Relaxed structures: Fm-3m CeO2(110) on Cmc21 Bi2SiO5(110)

2 cells of CeO2(110) on 1 of Bi2SiO5(110), with [001] along [001]; the film is strained by +4.9% and −2.1% in the plane and −1.9% along its normal. The learned potential PET-MAD placed the film on the substrate, for up to three pairs of terminations. DFT then relaxed up to 6 Å on each side of the interface, with the rest of the substrate held and the rest of the film rigid, and the same atoms of each slab alone.

The interface (16 Bi, 20 Ce, 80 O and 8 Si atoms), relaxed in r2SCAN+rVV10:
124
Lattice="5.3101 0 0 0 8.0458 0 0 0 51.84" pbc="T T F"
Bi 4.846 4.346 6.684
O 3.321 5.763 7.173
O 3.7 2.759 7.275
O 3.202 0.245 8.305
O 0.659 3.653 8.29
Bi 5.043 1.538 8.477
Si 3.053 6.719 8.451
O 1.515 6.429 9.015
O 4.144 6.163 9.575
Bi 2.441 3.776 9.798
Si 0.353 6.205 10.19
O 4.101 2.148 10.287
O 1.429 2.044 10.477
O 0.705 4.795 10.868
O 0.42 7.441 11.211
Bi 2.646 0.336 11.359
Bi 5.302 2.786 12.036
O 3.047 3.943 12.106
O 4.106 1.097 12.919
O 1.451 1.062 13.017
O 3.047 6.556 13.05
Si 2.939 4.976 13.334
Bi 0.021 7.507 13.67
O 1.522 4.688 14.133
O 4.177 4.599 14.377
Bi 2.676 1.78 14.84
Si 0.284 4.311 15.176
O 4.106 0.179 15.494
O 0.392 2.731 15.46
O 1.451 0.144 15.592
O 0.392 5.344 16.404
Bi 2.676 6.473 16.535
Bi 0.021 0.957 17.117
O 3.047 2.085 17.248
O 4.106 7.285 18.061
O 3.047 4.699 18.192
O 1.451 7.25 18.159
Si 2.939 3.119 18.476
Bi 0.021 5.65 18.812
O 1.522 2.83 19.275
O 4.177 2.742 19.519
Bi 2.676 7.968 19.982
Si 0.284 2.453 20.318
O 0.392 0.874 20.602
O 4.106 6.368 20.635
O 1.451 6.332 20.733
O 0.415 3.461 21.578
Bi 2.659 4.631 21.76
O 3.098 0.358 22.209
Bi 0.005 7.185 22.204
O 4.121 5.485 23.253
O 3.127 2.892 23.403
Si 2.909 1.3 23.485
O 1.533 5.415 23.477
O 1.401 1.027 24.081
Bi 5.263 3.918 24.126
O 4.051 0.728 24.526
Si 0.246 0.547 25.161
Bi 2.609 6.155 25.286
O 0.464 7.065 25.536
O 4.105 4.535 25.951
O 1.522 4.621 26.325
O 0.297 1.605 26.364
Bi 2.776 2.88 26.648
O 4.113 3.047 28.336
Ce 0.135 5.093 28.256
O 4.183 6.958 28.33
O 1.466 2.889 28.427
O 1.435 7.004 28.388
Ce 0.17 0.817 28.486
O 4.117 0.956 30.217
Ce 2.796 3 30.244
O 1.459 4.98 30.16
O 4.125 4.99 30.199
Ce 2.801 6.943 30.176
O 1.484 0.923 30.277
Ce 0.141 0.939 32.127
O 1.46 2.983 32.106
O 4.137 2.969 32.109
Ce 0.145 4.991 32.093
O 1.462 6.96 32.108
O 4.14 6.988 32.102
O 1.479 0.953 33.983
O 4.117 0.953 33.984
Ce 2.798 2.965 33.983
O 1.479 4.976 33.983
O 4.117 4.976 33.984
Ce 2.798 6.988 33.983
Ce 0.143 0.954 35.864
O 1.462 2.964 35.865
O 4.134 2.965 35.864
Ce 0.143 4.977 35.864
O 1.462 6.987 35.865
O 4.134 6.988 35.864
O 1.479 0.953 37.745
O 4.117 0.953 37.745
Ce 2.798 2.965 37.744
O 1.479 4.976 37.745
O 4.117 4.976 37.745
Ce 2.798 6.988 37.744
Ce 0.143 0.954 39.625
O 1.462 2.964 39.626
O 4.134 2.965 39.625
Ce 0.143 4.977 39.625
O 1.462 6.987 39.626
O 4.134 6.988 39.625
Ce 2.799 2.97 41.448
Ce 2.799 6.993 41.448
O 1.483 0.953 41.489
O 4.115 0.95 41.49
O 1.483 4.976 41.489
O 4.115 4.973 41.49
O 1.468 2.966 43.376
O 4.121 2.96 43.373
O 1.468 6.989 43.376
O 4.121 6.983 43.373
Ce 0.142 0.953 43.493
Ce 0.142 4.976 43.493
Ce 2.797 2.964 45.074
Ce 2.797 6.987 45.074
O 4.059 0.942 45.179
O 1.546 0.958 45.181
O 1.546 4.98 45.181
O 4.059 4.965 45.179

The strained slab of Fm-3m CeO2(110) alone (20 Ce and 40 O atoms), relaxed in r2SCAN+rVV10:
60
Lattice="5.3101 0 0 0 8.0458 0 0 0 30.24" pbc="T T F"
O 4.156 2.832 6.699
O 1.375 3.103 6.734
O 1.418 6.847 6.7
O 4.199 7.131 6.731
Ce 0.058 0.991 6.832
Ce 0.197 5.017 6.832
O 1.435 0.96 8.493
Ce 2.776 2.98 8.463
O 4.127 4.988 8.49
Ce 2.788 7.003 8.47
O 4.087 0.977 8.604
O 1.474 4.999 8.607
O 1.435 2.954 10.436
O 4.113 3.007 10.439
O 1.447 7.029 10.442
O 4.122 6.978 10.431
Ce 0.133 0.968 10.471
Ce 0.12 4.987 10.472
O 1.462 0.969 12.313
O 4.1 0.968 12.313
Ce 2.781 2.981 12.313
O 1.462 4.992 12.313
O 4.1 4.991 12.313
Ce 2.781 7.003 12.313
Ce 0.126 0.969 14.193
O 1.445 2.979 14.194
O 4.117 2.98 14.193
Ce 0.126 4.992 14.193
O 1.445 7.002 14.194
O 4.117 7.003 14.193
O 1.462 0.969 16.074
O 4.1 0.968 16.075
Ce 2.781 2.981 16.074
O 1.462 4.992 16.074
O 4.1 4.991 16.075
Ce 2.781 7.003 16.074
Ce 0.126 0.969 17.954
O 1.445 2.979 17.955
O 4.117 2.98 17.954
Ce 0.126 4.992 17.954
O 1.445 7.002 17.955
O 4.117 7.003 17.954
O 1.466 0.968 19.818
O 4.097 0.965 19.82
Ce 2.781 2.985 19.778
O 1.466 4.991 19.818
O 4.097 4.988 19.82
Ce 2.781 7.008 19.778
O 1.45 2.982 21.705
O 4.103 2.975 21.702
O 1.45 7.005 21.705
O 4.103 6.998 21.702
Ce 0.125 0.968 21.822
Ce 0.125 4.991 21.822
Ce 2.78 2.98 23.403
Ce 2.78 7.003 23.403
O 1.529 0.973 23.51
O 4.041 0.958 23.509
O 1.529 4.996 23.51
O 4.041 4.98 23.509
